Relaxed structures: R-3m Ca2Pt3O8(0001) on P63mc ZnO(10-10)

1 cell of Ca2Pt3O8(0001) on 2 of ZnO(10-10), with [1-210] along [1-21-3]; the film is strained by +3.8% and −3.5% in the plane and −0.2% along its normal. The learned potential PET-MAD placed the film on the substrate, for up to three pairs of terminations. DFT then relaxed up to 6 Å on each side of the interface, with the rest of the substrate held and the rest of the film rigid, and the same atoms of each slab alone.

The interface (10 Ca, 72 O, 15 Pt and 32 Zn atoms), relaxed in r2SCAN+rVV10:
129
Lattice="3.232 5.2019 0 -3.232 5.2019 0 0 0 60.48" pbc="T T F"
O -1.619 3.217 7.422
O 1.613 3.217 7.422
Zn -1.623 5.027 7.746
Zn 1.609 5.027 7.746
Zn -0.003 2.608 8.224
Zn -0.003 7.809 8.224
O -0.007 0.644 8.351
O -0.007 5.846 8.351
O -0.001 3.235 10.18
O -0.001 8.436 10.18
Zn -0.002 5.194 10.253
Zn -0.002 10.396 10.253
Zn -1.617 2.624 11.098
Zn 1.615 2.625 11.098
O -1.617 5.846 11.13
O 1.615 5.846 11.13
O -1.616 3.228 12.984
O 1.616 3.228 12.984
Zn -1.616 5.204 12.984
Zn 1.616 5.204 12.984
O 0 0.627 13.917
Zn 0 2.603 13.917
O 0 5.829 13.917
Zn 0 7.805 13.917
Zn 0 0.002 15.783
O 0 3.228 15.783
Zn 0 5.204 15.783
O 0 8.43 15.783
Zn -1.616 2.603 16.716
Zn 1.616 2.603 16.716
O -1.616 5.829 16.716
O 1.616 5.829 16.716
O -1.616 3.228 18.582
O 1.616 3.228 18.582
Zn -1.616 5.204 18.582
Zn 1.616 5.204 18.582
O 0 0.627 19.515
Zn 0 2.603 19.515
O 0 5.829 19.515
Zn 0 7.805 19.515
Zn 0 0.002 21.381
O 0 3.228 21.381
Zn 0 5.204 21.381
O 0 8.43 21.381
Zn -1.616 2.603 22.314
Zn 1.616 2.603 22.314
O -1.616 5.829 22.314
O 1.616 5.829 22.314
O -1.575 3.206 24.21
O 1.578 3.206 24.21
Zn -1.668 5.178 24.151
Zn 1.671 5.179 24.151
O 0.001 5.861 24.898
Zn 0.001 7.826 25.094
O 0.001 0.582 25.152
Zn 0.001 2.54 25.218
Zn 0.002 5.142 26.634
O 0.002 8.367 26.978
Zn 0.002 10.354 27.105
O 0.002 3.133 27.184
O -1.502 5.684 27.764
O 1.507 5.685 27.764
Zn -1.484 7.587 27.961
Zn 1.488 7.587 27.962
Ca 0.004 4.498 29.207
O -1.818 3.39 29.887
O 1.825 3.39 29.887
O 0.004 1.033 30.113
O 0.004 6.353 30.17
Pt 0.004 9.597 30.983
Pt -1.616 7.021 31.108
Pt 1.624 7.021 31.108
O 0.004 7.882 32.037
O 0.004 2.574 32.117
O -1.86 5.304 32.158
O 1.869 5.305 32.159
Ca 0.005 4.538 33.268
Ca 0.005 0.984 33.925
O 1.423 5.348 35.026
O -1.407 5.36 35.024
O 0 2.988 35.073
O 0.008 8.057 35.168
Pt -1.61 3.676 36.135
Pt 1.622 3.675 36.135
Pt 0.005 6.277 36.135
O 0.005 4.496 37.099
O -1.412 7.201 37.244
O 1.417 7.198 37.245
O 0.014 9.567 37.194
Ca 0.005 1.128 38.347
Ca 0.004 7.959 39.018
O -1.808 7.082 40.121
O 1.825 7.094 40.119
O 0 9.924 40.168
O 0.008 4.589 40.263
Pt 0.005 2.809 41.23
Pt -1.61 5.409 41.23
Pt 1.622 5.41 41.229
O 0.005 1.028 42.194
O -1.412 3.733 42.339
O 1.417 3.73 42.34
O 0.014 6.099 42.289
Ca 0.005 8.064 43.442
Ca 0.004 4.491 44.113
O -1.809 3.614 45.215
O 1.825 3.626 45.214
O 0 6.456 45.263
O 0.008 1.121 45.358
Pt -1.61 7.144 46.324
Pt 1.622 7.143 46.325
Pt 0.005 9.745 46.324
O 0.005 7.964 47.289
O 0.014 2.631 47.384
O -1.815 5.464 47.434
O 1.82 5.467 47.434
Ca 0.004 4.63 48.545
Ca 0.004 1.075 49.168
O -1.381 5.498 50.286
O 1.39 5.498 50.288
O 0.002 3.025 50.435
O 0.006 8.21 50.413
Pt -1.622 3.831 51.402
Pt 1.63 3.83 51.399
Pt 0.004 6.441 51.413
O 0.005 9.803 52.343
O 0.004 4.647 52.396
O -1.341 7.4 52.522
O 1.34 7.406 52.527
Ca 0 1.399 53.052

The strained slab of R-3m Ca2Pt3O8(0001) alone (10 Ca, 40 O and 15 Pt atoms), relaxed in r2SCAN+rVV10:
65
Lattice="3.232 5.2019 0 -3.232 5.2019 0 0 0 38.4" pbc="T T F"
Ca 0.007 4.248 7.322
O -1.863 3.439 7.916
O 1.876 3.439 7.916
O 0.007 0.979 8.062
O 0.007 6.218 8.092
Pt -1.6 7 9.03
Pt 1.614 7 9.03
Pt 0.007 9.592 9.02
O 0.007 2.601 10.004
O 0.007 7.823 9.994
O -1.836 5.332 10.146
O 1.85 5.332 10.147
Ca 0.007 4.548 11.248
Ca 0.007 1.005 11.885
O 0.003 2.998 13.044
O -1.405 5.369 12.995
O 1.426 5.357 12.996
O 0.01 8.067 13.139
Pt -1.608 3.686 14.105
Pt 1.625 3.684 14.105
Pt 0.008 6.286 14.105
O 0.007 4.505 15.07
O -1.41 7.21 15.214
O 1.419 7.207 15.215
O 0.016 9.576 15.165
Ca 0.007 1.137 16.317
Ca 0.007 7.968 16.988
O -1.806 7.091 18.091
O 1.827 7.103 18.09
O 0.003 9.934 18.139
O 0.01 4.599 18.233
Pt 0.008 2.818 19.2
Pt -1.607 5.418 19.2
Pt 1.624 5.42 19.2
O 0.007 1.038 20.165
O -1.41 3.743 20.309
O 1.419 3.739 20.31
O 0.016 6.108 20.26
Ca 0.007 8.073 21.412
Ca 0.007 4.5 22.083
O -1.806 3.623 23.186
O 1.827 3.635 23.184
O 0.003 6.466 23.234
O 0.01 1.131 23.328
Pt -1.608 7.154 24.295
Pt 1.625 7.152 24.295
Pt 0.008 9.754 24.295
O 0.007 7.973 25.26
O 0.016 2.64 25.355
O -1.813 5.473 25.405
O 1.822 5.477 25.404
Ca 0.007 4.639 26.516
Ca 0.007 1.084 27.138
O -1.379 5.507 28.256
O 1.392 5.508 28.258
O 0.005 3.034 28.405
O 0.008 8.22 28.383
Pt -1.62 3.841 29.372
Pt 1.632 3.839 29.369
Pt 0.006 6.45 29.383
O 0.007 9.812 30.314
O 0.006 4.656 30.366
O -1.339 7.409 30.493
O 1.343 7.416 30.497
Ca 0.002 1.408 31.023
